Relaxed structures from a DFT study of the reaction O-H* + Hf(NMe2)4 → O-Hf(NMe2)3* + HNMe2 (first ligand exchange) on hydroxylated β-Ga2O3(010), with 5.8 terminal OH and 5.8 bridging OH per nm²

They can include metastable forms and reference structures, such as a clean host or a free molecule. Learned potentials proposed many of the starting structures, and made any amorphous part.

A slab (C8Ga48H56HfN4O88), relaxed in r2SCAN+rVV10 with the first 64 atoms held:
205
Lattice="11.595 0 0 -2.9132 11.8541 0 0 0 30" pbc="T T F"
H 0.086 2.013 6
H 5.876 2.017 6.003
H 3.481 5.823 6.08
H 9.279 5.826 6.08
H 0.776 6.104 6.14
H 6.575 6.106 6.142
H 3.143 9.469 6.338
H 8.938 9.467 6.337
O 2.661 6.245 6.365
O 8.458 6.245 6.366
O -0.102 5.953 6.536
O 5.697 5.956 6.537
O 2.764 10.25 6.752
O 8.56 10.249 6.75
O -0.211 1.915 6.909
O 5.583 1.913 6.912
H -0.789 7.461 7.335
H 5.008 7.463 7.335
H 4.661 0.448 7.402
H 10.461 0.448 7.402
H -1.98 11.414 7.382
H 3.818 11.414 7.382
H 4.384 3.201 7.571
H 10.173 3.206 7.567
Ga 0.117 4.928 8.009
Ga 5.914 4.929 8.009
Ga 2.827 6.977 7.999
Ga 8.624 6.977 8
O 1.466 0.061 8.066
O 7.263 0.061 8.067
O -1.32 7.886 8.054
O 4.477 7.888 8.054
O 1.3 11.826 8.139
O 7.098 11.827 8.137
O 1.547 3.789 8.156
O 7.344 3.789 8.156
O 4.306 3.982 8.152
O 10.102 3.982 8.155
O 1.374 8.075 8.207
O 7.172 8.075 8.207
Ga 1.709 9.922 8.244
Ga 7.506 9.922 8.243
Ga 1.116 1.959 8.26
Ga 6.912 1.959 8.261
Ga 2.921 4.041 9.534
Ga 8.717 4.042 9.535
Ga 4.236 1.048 9.645
Ga 10.034 1.049 9.644
O 2.686 2.036 9.598
O 8.483 2.036 9.598
O 0.06 5.902 9.586
O 5.857 5.903 9.587
O 2.857 5.961 9.554
O 8.654 5.961 9.555
Ga -0.029 7.827 9.558
Ga 5.768 7.827 9.558
O 0.17 9.835 9.603
O 5.967 9.835 9.604
Ga -1.381 10.825 9.586
Ga 4.416 10.825 9.586
O 2.834 9.941 9.747
O 8.632 9.941 9.747
O 0.026 1.931 9.768
O 5.823 1.93 9.769
O 4.152 3.979 11.045
O 9.947 3.979 11.049
O -1.292 7.876 11.042
O 4.506 7.882 11.041
O 1.545 3.846 11.134
O 7.339 3.848 11.136
Ga -0.033 4.835 11.069
Ga 5.763 4.839 11.071
Ga 2.899 7.002 11.075
Ga 8.696 6.999 11.077
O 1.329 8.011 11.138
O 7.13 8.015 11.14
O 4.398 11.821 11.146
O 10.072 0.048 11.188
O 4.275 0.053 11.198
Ga 1.33 1.87 11.22
Ga 7.124 1.874 11.217
Ga 1.542 9.993 11.207
Ga 7.347 9.991 11.212
O -1.401 11.816 11.153
Ga 2.991 4.045 12.561
Ga 8.786 4.046 12.567
O 0.046 5.889 12.575
O 5.854 5.903 12.57
O 2.816 5.961 12.595
O 8.61 5.96 12.599
Ga -0.126 7.808 12.569
Ga 5.677 7.817 12.569
O 0.089 9.801 12.64
Ga 10.153 1.067 12.728
O 0.174 1.927 12.742
O 5.963 1.925 12.741
O 2.781 2.057 12.664
O 8.573 2.063 12.659
O 5.888 9.801 12.65
O 2.698 9.948 12.737
O 8.506 9.941 12.744
Ga -1.479 10.812 12.704
Ga 4.316 10.805 12.682
Ga 4.352 1.054 12.758
O 4.3 4.007 13.994
O 10.081 3.997 14.015
O -1.414 7.836 14.02
O 4.391 7.841 14.012
Ga 0.078 4.881 14.096
Ga 5.878 4.911 14.1
Ga 2.803 6.959 14.144
Ga 8.592 6.959 14.147
O 10.062 0.029 14.248
Ga 7.204 1.908 14.238
O 1.642 3.905 14.174
O 7.427 3.909 14.183
O 1.237 7.933 14.155
O 7.043 7.957 14.166
Ga 1.428 9.955 14.219
Ga 7.247 9.951 14.232
O -1.434 11.835 14.248
O 4.358 11.834 14.221
O 4.285 0.03 14.302
Ga 1.431 1.9 14.255
Ga 3.218 3.993 15.513
Ga 8.996 3.99 15.534
Ga -0.297 7.842 15.535
O 0.024 9.7 15.536
O 0.041 1.974 15.639
O 8.571 2.143 15.636
O 2.812 2.152 15.636
O 0.101 5.942 15.617
O 5.907 5.98 15.615
Ga 5.463 7.863 15.555
O 5.855 9.706 15.621
O 2.818 9.796 15.614
O 5.855 1.959 15.684
O 2.865 5.882 15.675
O 8.651 5.882 15.68
O 8.54 9.899 15.74
Ga 4.39 10.785 15.728
Ga 10.029 1.037 15.799
Ga -1.411 10.806 15.785
Ga 4.247 1.017 15.876
H -0.033 2.755 16.222
H 5.706 2.796 16.184
H 5.468 5.483 16.347
H -0.346 5.463 16.353
H 3.384 6.407 16.368
H 9.172 6.397 16.368
H 2.476 9.651 16.514
H 8.011 10.315 16.461
O 4.588 4.036 16.802
O 10.322 4.017 16.876
H 7.136 0.88 17.021
O -1.381 7.522 17.005
O 4.371 7.54 17.005
O 4.345 11.794 17.242
O 10.286 0.02 17.269
H -1.743 8.295 17.446
O -1.193 11.536 17.417
O 4.377 0.142 17.478
H 3.966 8.283 17.499
H 1.573 7.933 17.57
H 0.868 9.574 17.587
H 0.924 0.129 17.727
H 4.39 3.847 17.725
H 6.544 11.696 17.733
H 10.009 3.948 17.783
H 0.534 11.832 17.757
C 1.415 8.849 18.189
H 7.791 3.149 18.388
H 5.613 9.777 18.604
N 2.658 9.396 18.701
H 8.481 1.613 18.978
H 0.737 8.521 18.992
H 5.608 3.749 19.062
C 7.731 2.379 19.191
Hf 3.077 11.559 19.165
N 6.412 1.804 19.287
H 3.21 7.443 19.378
H 6.863 10.678 19.5
H 4.446 2.482 19.588
C 5.88 10.185 19.585
H 0.22 10.532 19.632
C 5.479 2.835 19.671
C 3.088 8.47 19.758
H 8.034 2.891 20.121
N 4.87 11.092 20.076
H 4.026 8.78 20.207
H 6.037 9.325 20.257
H 2.335 8.424 20.56
C 0.358 11.065 20.572
N 1.644 11.729 20.63
H 5.624 3.175 20.711
H -0.469 11.79 20.66
H 9.188 0.246 21.292
H 0.23 10.337 21.388
C 5.278 11.633 21.354
H 7.492 0.543 21.695
C 4.645 0.643 21.852
H 5.577 1.206 21.897
H 3.816 1.364 21.939
H 5.335 10.856 22.133
H 1.685 11.849 22.741

A slab (C8Ga48H56HfN4O88), relaxed in r2SCAN+rVV10 with the first 64 atoms held:
205
Lattice="11.595 0 0 -2.9132 11.8541 0 0 0 30" pbc="T T F"
H 0.086 2.013 6
H 5.876 2.017 6.003
H 3.481 5.823 6.08
H 9.279 5.826 6.08
H 0.776 6.104 6.14
H 6.575 6.106 6.142
H 3.143 9.469 6.338
H 8.938 9.467 6.337
O 2.661 6.245 6.365
O 8.458 6.245 6.366
O -0.102 5.953 6.536
O 5.697 5.956 6.537
O 2.764 10.25 6.752
O 8.56 10.249 6.75
O -0.211 1.915 6.909
O 5.583 1.913 6.912
H -0.789 7.461 7.335
H 5.008 7.463 7.335
H 4.661 0.448 7.402
H 10.461 0.448 7.402
H -1.98 11.414 7.382
H 3.818 11.414 7.382
H 4.384 3.201 7.571
H 10.173 3.206 7.567
Ga 0.117 4.928 8.009
Ga 5.914 4.929 8.009
Ga 2.827 6.977 7.999
Ga 8.624 6.977 8
O 1.466 0.061 8.066
O 7.263 0.061 8.067
O -1.32 7.886 8.054
O 4.477 7.888 8.054
O 1.3 11.826 8.139
O 7.098 11.827 8.137
O 1.547 3.789 8.156
O 7.344 3.789 8.156
O 4.306 3.982 8.152
O 10.102 3.982 8.155
O 1.374 8.075 8.207
O 7.172 8.075 8.207
Ga 1.709 9.922 8.244
Ga 7.506 9.922 8.243
Ga 1.116 1.959 8.26
Ga 6.912 1.959 8.261
Ga 2.921 4.041 9.534
Ga 8.717 4.042 9.535
Ga 4.236 1.048 9.645
Ga 10.034 1.049 9.644
O 2.686 2.036 9.598
O 8.483 2.036 9.598
O 0.06 5.902 9.586
O 5.857 5.903 9.587
O 2.857 5.961 9.554
O 8.654 5.961 9.555
Ga -0.029 7.827 9.558
Ga 5.768 7.827 9.558
O 0.17 9.835 9.603
O 5.967 9.835 9.604
Ga -1.381 10.825 9.586
Ga 4.416 10.825 9.586
O 2.834 9.941 9.747
O 8.632 9.941 9.747
O 0.026 1.931 9.768
O 5.823 1.93 9.769
O 4.151 3.975 11.046
O -1.29 7.886 11.044
O 4.502 7.886 11.035
O 1.539 3.845 11.132
O 7.341 3.845 11.143
O 9.954 3.977 11.053
Ga 5.764 4.836 11.069
Ga -0.033 4.853 11.092
Ga 2.896 7.005 11.068
Ga 8.698 7.011 11.058
O 1.332 8.016 11.135
O 7.126 8.017 11.138
O 4.273 0.048 11.188
O 10.071 0.048 11.186
Ga 1.327 1.87 11.215
Ga 7.122 1.876 11.225
Ga 1.551 9.992 11.217
Ga 7.34 9.993 11.206
O -1.408 11.816 11.153
O 4.399 11.823 11.154
Ga 2.974 4.041 12.556
Ga 8.812 4.042 12.58
O 0.035 5.901 12.597
O 5.844 5.905 12.568
O 2.819 5.957 12.58
O 8.613 5.958 12.568
Ga -0.117 7.816 12.574
Ga 5.657 7.825 12.562
O 0.092 9.806 12.649
O 5.88 9.817 12.643
Ga 4.354 1.051 12.738
Ga 10.145 1.058 12.728
O 0.165 1.916 12.748
O 2.774 2.047 12.657
O 8.577 2.064 12.671
O 8.494 9.946 12.742
Ga -1.48 10.803 12.7
Ga 4.314 10.832 12.714
O 5.974 1.905 12.757
O 2.707 9.965 12.751
O 4.294 3.981 13.99
O -1.43 7.907 14.021
O 4.37 7.856 14.012
O 10.094 4.006 14.054
Ga 5.868 4.891 14.083
Ga 2.785 6.956 14.121
Ga 8.588 7.01 14.064
O 1.266 7.982 14.119
O 7.018 7.965 14.132
Ga 1.41 1.9 14.229
O 1.633 3.906 14.156
O 7.421 3.903 14.19
Ga 0.078 4.947 14.19
Ga 1.437 9.938 14.245
Ga 7.221 9.962 14.216
O 4.26 0.013 14.265
O 10.078 0.037 14.261
Ga 7.228 1.904 14.273
O -1.421 11.81 14.254
O 4.375 11.838 14.275
Ga 3.181 3.985 15.485
Ga 8.961 4.061 15.536
Ga -0.315 7.758 15.539
Ga 5.487 7.855 15.524
O 2.775 2.148 15.631
O 8.637 2.189 15.645
O 2.876 5.875 15.647
O 8.592 5.947 15.574
O 0.094 5.987 15.642
O 5.873 5.957 15.602
O 5.834 9.703 15.589
O 5.847 1.939 15.682
O 0.096 1.991 15.743
O 0.02 9.62 15.653
O 8.534 9.857 15.746
Ga 4.216 1.026 15.812
Ga 10.055 1.048 15.812
O 2.732 9.913 15.775
Ga -1.405 10.765 15.782
Ga 4.393 10.813 15.817
H 5.732 2.758 16.205
H 5.419 5.462 16.323
H 3.429 6.392 16.312
H 9.115 6.418 16.27
H 7.987 10.286 16.443
H 0.665 1.646 16.459
H 2.191 10.338 16.485
O 4.53 4.018 16.831
O 4.36 7.544 16.98
O -1.459 7.474 17.13
H 7.252 7.799 17.11
H 3.861 8.322 17.247
O 10.245 0.019 17.297
O 9.681 4.329 17.264
H 0.266 5.676 17.275
H -2.018 8.246 17.282
O -1.407 11.766 17.303
O 1.454 11.846 17.289
O 4.594 11.547 17.45
H 1.927 7.07 17.548
H 6.736 0.204 17.718
H 9.877 3.482 17.678
H 4.266 3.901 17.747
H -2.277 11.714 17.729
H 0.578 11.722 17.687
H 6.44 11.721 17.666
H 2.156 4.487 18.148
C 7.407 7.856 18.206
H 6.111 5.493 18.279
N 0.454 5.749 18.301
H 0.604 3.652 18.383
C 1.303 6.953 18.435
H 8.124 8.67 18.377
H 0.679 7.836 18.564
H 6.457 8.183 18.642
C 1.187 4.531 18.662
H 8.302 3.051 18.805
N 7.857 6.607 18.764
Hf 9.788 5.909 18.964
C 6.726 5.775 19.144
H 1.959 6.864 19.3
H 9.592 2.103 19.577
H 7.07 4.863 19.632
C 8.893 2.946 19.717
H 1.372 4.494 19.738
H 6.064 6.303 19.846
N 9.574 4.179 20.08
H 8.198 2.637 20.512
N -1.243 7.177 20.487
H 8.554 8.271 20.542
H 0.614 6.283 20.942
H -1.585 9.231 20.896
C 9.529 8.248 21.025
H 0.586 8.043 21.133
C -0.01 7.124 21.244
C 10.109 4.018 21.422
H -0.762 3.189 21.471
H -0.992 4.924 21.763
H 9.311 3.783 22.142
H 9.364 8.114 22.104
H -0.213 7.009 22.32

A slab (C8Ga48H56HfN4O88), relaxed in r2SCAN+rVV10 with the first 64 atoms held:
205
Lattice="11.595 0 0 -2.9132 11.8541 0 0 0 30" pbc="T T F"
H 0.086 2.013 6
H 5.876 2.017 6.003
H 3.481 5.823 6.08
H 9.279 5.826 6.08
H 0.776 6.104 6.14
H 6.575 6.106 6.142
H 3.143 9.469 6.338
H 8.938 9.467 6.337
O 2.661 6.245 6.365
O 8.458 6.245 6.366
O -0.102 5.953 6.536
O 5.697 5.956 6.537
O 2.764 10.25 6.752
O 8.56 10.249 6.75
O -0.211 1.915 6.909
O 5.583 1.913 6.912
H -0.789 7.461 7.335
H 5.008 7.463 7.335
H 4.661 0.448 7.402
H 10.461 0.448 7.402
H -1.98 11.414 7.382
H 3.818 11.414 7.382
H 4.384 3.201 7.571
H 10.173 3.206 7.567
Ga 0.117 4.928 8.009
Ga 5.914 4.929 8.009
Ga 2.827 6.977 7.999
Ga 8.624 6.977 8
O 1.466 0.061 8.066
O 7.263 0.061 8.067
O -1.32 7.886 8.054
O 4.477 7.888 8.054
O 1.3 11.826 8.139
O 7.098 11.827 8.137
O 1.547 3.789 8.156
O 7.344 3.789 8.156
O 4.306 3.982 8.152
O 10.102 3.982 8.155
O 1.374 8.075 8.207
O 7.172 8.075 8.207
Ga 1.709 9.922 8.244
Ga 7.506 9.922 8.243
Ga 1.116 1.959 8.26
Ga 6.912 1.959 8.261
Ga 2.921 4.041 9.534
Ga 8.717 4.042 9.535
Ga 4.236 1.048 9.645
Ga 10.034 1.049 9.644
O 2.686 2.036 9.598
O 8.483 2.036 9.598
O 0.06 5.902 9.586
O 5.857 5.903 9.587
O 2.857 5.961 9.554
O 8.654 5.961 9.555
Ga -0.029 7.827 9.558
Ga 5.768 7.827 9.558
O 0.17 9.835 9.603
O 5.967 9.835 9.604
Ga -1.381 10.825 9.586
Ga 4.416 10.825 9.586
O 2.834 9.941 9.747
O 8.632 9.941 9.747
O 0.026 1.931 9.768
O 5.823 1.93 9.769
O 4.149 3.987 11.046
O -1.295 7.879 11.041
O 4.504 7.881 11.041
O 1.542 3.849 11.133
O 7.337 3.852 11.134
O 9.944 3.983 11.05
Ga -0.037 4.836 11.068
Ga 5.761 4.845 11.078
Ga 2.897 7.002 11.074
Ga 8.694 6.999 11.077
O 1.327 8.011 11.137
O 7.127 8.014 11.144
O 4.271 0.04 11.183
O 10.074 0.046 11.187
Ga 1.328 1.872 11.22
Ga 7.13 1.873 11.229
Ga 1.548 9.986 11.204
Ga 7.349 9.991 11.213
O -1.403 11.815 11.153
O 4.396 11.815 11.153
O 2.779 2.056 12.649
Ga 2.989 4.048 12.565
Ga 8.777 4.039 12.569
O 0.046 5.898 12.569
O 5.856 5.906 12.584
O 2.819 5.968 12.597
O 8.614 5.966 12.603
Ga -0.13 7.81 12.565
Ga 5.668 7.816 12.568
O 0.087 9.796 12.647
Ga 4.351 1.054 12.724
Ga 10.144 1.076 12.724
O 0.176 1.921 12.747
O 5.96 1.921 12.742
O 8.569 2.063 12.655
O 5.892 9.797 12.66
O 2.706 9.934 12.735
O 8.506 9.931 12.745
Ga -1.484 10.812 12.702
Ga 4.32 10.808 12.698
O 4.299 4.009 13.984
O 10.096 4.001 14.006
O -1.414 7.85 14.028
O 4.392 7.856 14.024
Ga 0.09 4.883 14.086
Ga 5.882 4.895 14.114
Ga 2.81 6.96 14.148
Ga 8.593 6.967 14.147
O 4.268 0.017 14.25
O 10.08 0.028 14.242
O 1.649 3.912 14.166
O 7.446 3.918 14.172
O 1.241 7.932 14.156
O 7.04 7.967 14.197
Ga 1.43 9.952 14.206
Ga 7.243 9.961 14.236
O 4.376 11.817 14.244
Ga 1.445 1.904 14.25
Ga 7.136 1.91 14.306
O -1.43 11.828 14.25
Ga 3.251 3.999 15.536
Ga 9 3.993 15.511
Ga -0.288 7.834 15.531
Ga 5.49 7.86 15.549
O 2.822 2.16 15.608
O 8.608 2.152 15.627
O 0.108 5.94 15.613
O 5.893 5.962 15.632
O 0.069 9.686 15.591
O 0.067 1.962 15.662
O 5.917 1.973 15.744
O 2.86 5.89 15.685
O 8.654 5.891 15.682
O 5.836 9.73 15.66
O 2.789 9.8 15.659
O 8.558 9.886 15.732
Ga 10.044 1.039 15.784
Ga 4.331 1.106 15.756
Ga -1.382 10.789 15.773
Ga 4.365 10.805 15.777
H -0.005 2.748 16.234
H -0.352 5.449 16.335
H 5.412 5.45 16.34
H 3.38 6.396 16.376
H 9.19 6.395 16.362
H 2.302 9.837 16.497
H 8.041 10.322 16.451
H 5.169 3.397 16.637
H 6.771 0.923 16.788
O 10.318 4.035 16.875
O 4.522 4.084 16.907
O -1.345 7.524 17.028
O 4.417 7.56 17.021
O 7.062 0.075 17.246
O 7.384 11.842 17.244
O 4.295 0.181 17.357
H -1.751 8.311 17.404
H 4.03 8.34 17.439
O -1.203 11.493 17.427
H 7.158 2.772 17.536
H 3.343 0.026 17.593
H 0.947 0.171 17.681
H 6.561 11.626 17.693
H 10.012 4.083 17.784
H 1.695 8.014 17.916
H 0.798 9.547 18.051
C 7.05 3.023 18.589
C 1.492 8.882 18.57
H 5.064 2.74 18.663
H 6.964 4.111 18.694
N 2.717 9.577 18.948
Hf 2.784 11.671 19.04
H 8.763 0.692 19.15
H 7.937 2.687 19.126
N 5.867 2.346 19.158
H 3.185 1.742 19.299
H 3.662 7.712 19.356
H 0.963 8.481 19.447
H 1.988 0.564 19.841
C 3.518 8.704 19.802
H 4.499 9.143 19.986
C 2.961 1.015 20.083
N 3.992 0.004 20.191
C 8.635 0.285 20.152
H 6.43 11.303 20.278
N 4.355 11.736 20.375
C 5.752 2.749 20.574
H 5.664 3.837 20.668
H 3.03 8.541 20.777
H 8.953 1.068 20.862
H -0.31 10.435 20.911
H 2.826 1.569 21.027
H 4.894 2.269 21.035
H 6.648 2.417 21.097
H 1.386 10.042 21.216
C 0.671 10.865 21.165
C 4.18 11.362 21.765
H 4.841 10.527 22.048
H 3.153 11.056 21.969
H 0.582 11.296 22.175
H 7.329 0.345 22.442

A slab (C8Ga48H56HfN4O88), relaxed in r2SCAN+rVV10 with the first 64 atoms held:
205
Lattice="11.595 0 0 -2.9132 11.8541 0 0 0 30" pbc="T T F"
H 0.086 2.013 6
H 5.876 2.017 6.003
H 3.481 5.823 6.08
H 9.279 5.826 6.08
H 0.776 6.104 6.14
H 6.575 6.106 6.142
H 3.143 9.469 6.338
H 8.938 9.467 6.337
O 2.661 6.245 6.366
O 8.458 6.245 6.366
O -0.102 5.953 6.536
O 5.697 5.956 6.538
O 2.764 10.25 6.752
O 8.56 10.249 6.75
O -0.211 1.915 6.909
O 5.583 1.913 6.912
H -0.789 7.461 7.334
H 5.008 7.463 7.335
H 4.661 0.448 7.402
H 10.461 0.448 7.402
H -1.98 11.414 7.382
H 3.818 11.414 7.382
H 4.384 3.201 7.571
H 10.173 3.206 7.567
Ga 0.117 4.928 8.009
Ga 5.914 4.929 8.009
Ga 2.827 6.977 7.999
Ga 8.624 6.977 8
O 1.466 0.061 8.066
O 7.262 0.062 8.067
O -1.32 7.886 8.054
O 4.476 7.888 8.054
O 1.3 11.826 8.138
O 7.098 11.827 8.137
O 1.547 3.789 8.156
O 7.344 3.789 8.156
O 4.306 3.982 8.152
O 10.102 3.982 8.155
O 1.374 8.075 8.206
O 7.172 8.075 8.206
Ga 1.709 9.922 8.244
Ga 7.506 9.922 8.244
Ga 1.116 1.959 8.26
Ga 6.912 1.959 8.261
Ga 2.921 4.041 9.534
Ga 8.717 4.042 9.535
Ga 4.236 1.048 9.644
Ga 10.034 1.049 9.644
O 2.686 2.036 9.598
O 8.483 2.036 9.598
O 0.06 5.902 9.586
O 5.857 5.903 9.587
O 2.857 5.961 9.554
O 8.654 5.961 9.554
Ga -0.03 7.827 9.558
Ga 5.768 7.827 9.558
O 0.17 9.834 9.603
O 5.967 9.835 9.604
Ga -1.381 10.825 9.586
Ga 4.416 10.825 9.586
O 2.834 9.941 9.747
O 8.632 9.941 9.747
O 0.026 1.931 9.768
O 5.823 1.93 9.769
O 4.151 3.976 11.046
O 9.947 3.979 11.046
O -1.3 7.88 11.044
O 4.506 7.882 11.042
O 1.54 3.849 11.136
O 7.34 3.847 11.123
Ga -0.039 4.84 11.069
Ga 5.765 4.834 11.066
Ga 2.897 7.007 11.069
Ga 8.691 6.989 11.093
O 1.327 8.015 11.143
O 7.128 8.013 11.14
O 4.271 0.043 11.187
O 10.076 0.045 11.186
Ga 1.329 1.871 11.218
Ga 7.131 1.868 11.218
Ga 1.551 9.988 11.21
Ga 7.351 9.991 11.211
O -1.396 11.816 11.154
O 4.397 11.81 11.157
O 8.575 2.048 12.646
Ga 2.987 4.042 12.559
Ga 8.779 4.043 12.565
O 0.048 5.911 12.569
O 5.842 5.9 12.566
O 2.814 5.958 12.584
O 8.625 5.961 12.614
Ga -0.153 7.821 12.57
Ga 5.687 7.813 12.561
Ga 4.354 1.068 12.724
Ga 10.153 1.062 12.731
O 0.178 1.915 12.741
O 5.971 1.914 12.737
O 2.778 2.064 12.661
O 0.089 9.794 12.652
O 5.894 9.796 12.654
O 2.712 9.943 12.745
O 8.51 9.943 12.743
Ga -1.477 10.816 12.707
Ga 4.328 10.816 12.715
O 4.285 4.017 14.008
O 10.102 3.964 13.984
O 4.392 7.847 14.015
O 7.418 3.883 14.117
Ga 0.066 4.886 14.078
Ga 5.888 4.884 14.081
Ga 2.814 6.954 14.122
O -1.424 7.839 14.073
Ga 7.225 1.907 14.249
O 1.632 3.916 14.179
Ga 8.604 6.87 14.239
O 1.26 7.942 14.166
O 7.06 7.928 14.181
Ga 7.248 9.948 14.225
Ga 1.453 9.971 14.22
O 4.275 0.04 14.25
O 10.056 0.03 14.252
Ga 1.405 1.9 14.259
O -1.421 11.832 14.257
O 4.363 11.832 14.269
Ga 3.193 4 15.513
Ga 9.022 4.043 15.524
Ga -0.23 7.83 15.499
Ga 5.525 7.84 15.51
O 5.835 1.973 15.649
O 2.783 2.165 15.638
O 8.59 2.196 15.634
O 0.085 5.95 15.613
O 5.891 5.931 15.618
O 0.051 9.704 15.56
O 5.845 9.691 15.589
O 0.054 1.928 15.663
O 8.704 5.843 15.726
O 2.852 5.907 15.676
O 2.744 9.891 15.741
O 8.533 9.918 15.734
Ga 4.223 1.041 15.807
Ga 10.009 1.044 15.81
Ga -1.404 10.797 15.784
Ga 4.403 10.798 15.804
H -0.067 2.748 16.196
H 5.792 2.747 16.236
H -0.434 5.393 16.254
H 5.407 5.45 16.331
H 3.412 6.407 16.341
H 8.001 10.381 16.431
H 2.211 10.315 16.454
O 10.456 3.949 16.794
O 4.491 4.06 16.895
O 4.457 7.533 17.02
O 4.412 0.023 17.29
O 7.307 11.84 17.269
H 8.772 6.356 17.361
O -0.732 7.89 17.363
H 4.03 8.329 17.353
H 8.205 8.485 17.505
O -1.223 11.403 17.479
O 4.544 11.497 17.459
H -0.516 8.808 17.593
H 6.647 0.097 17.721
H 10.431 4.3 17.696
H 0.606 11.718 17.651
H 6.428 11.677 17.655
H 4.158 3.985 17.793
H 1.501 5.819 17.827
H -2.029 11.845 17.774
H 1.321 4.068 17.941
H 6.738 7.604 18.009
H 6.924 5.304 18.295
C 7.776 7.84 18.27
H 1.777 7.974 18.307
N 8.592 6.61 18.36
C 1.303 5.004 18.524
H 1.673 9.707 18.666
H 8.43 4.576 18.895
C 7.818 5.48 18.904
C 1.651 8.701 19.114
N 0.019 5.171 19.186
H 7.762 8.384 19.216
H 2.127 4.96 19.252
Hf -0.913 6.989 19.339
H -0.314 3.102 19.474
H 2.535 8.621 19.765
H 7.516 5.678 19.931
N 0.423 8.464 19.857
C -0.263 4.035 20.054
H 0.267 10.476 20.487
H 10.378 4.168 20.567
H 0.519 3.904 20.816
C 0.279 9.458 20.903
N 9.707 6.953 21.129
H 7.712 7.616 21.051
H -0.653 9.308 21.449
H 1.111 9.412 21.622
H 0.068 6.34 21.682
C 8.468 7.311 21.773
C -0.903 6.569 22.137
H 8.056 6.47 22.351
H 8.609 8.143 22.48
H -1.226 5.676 22.691
H -0.731 7.376 22.862
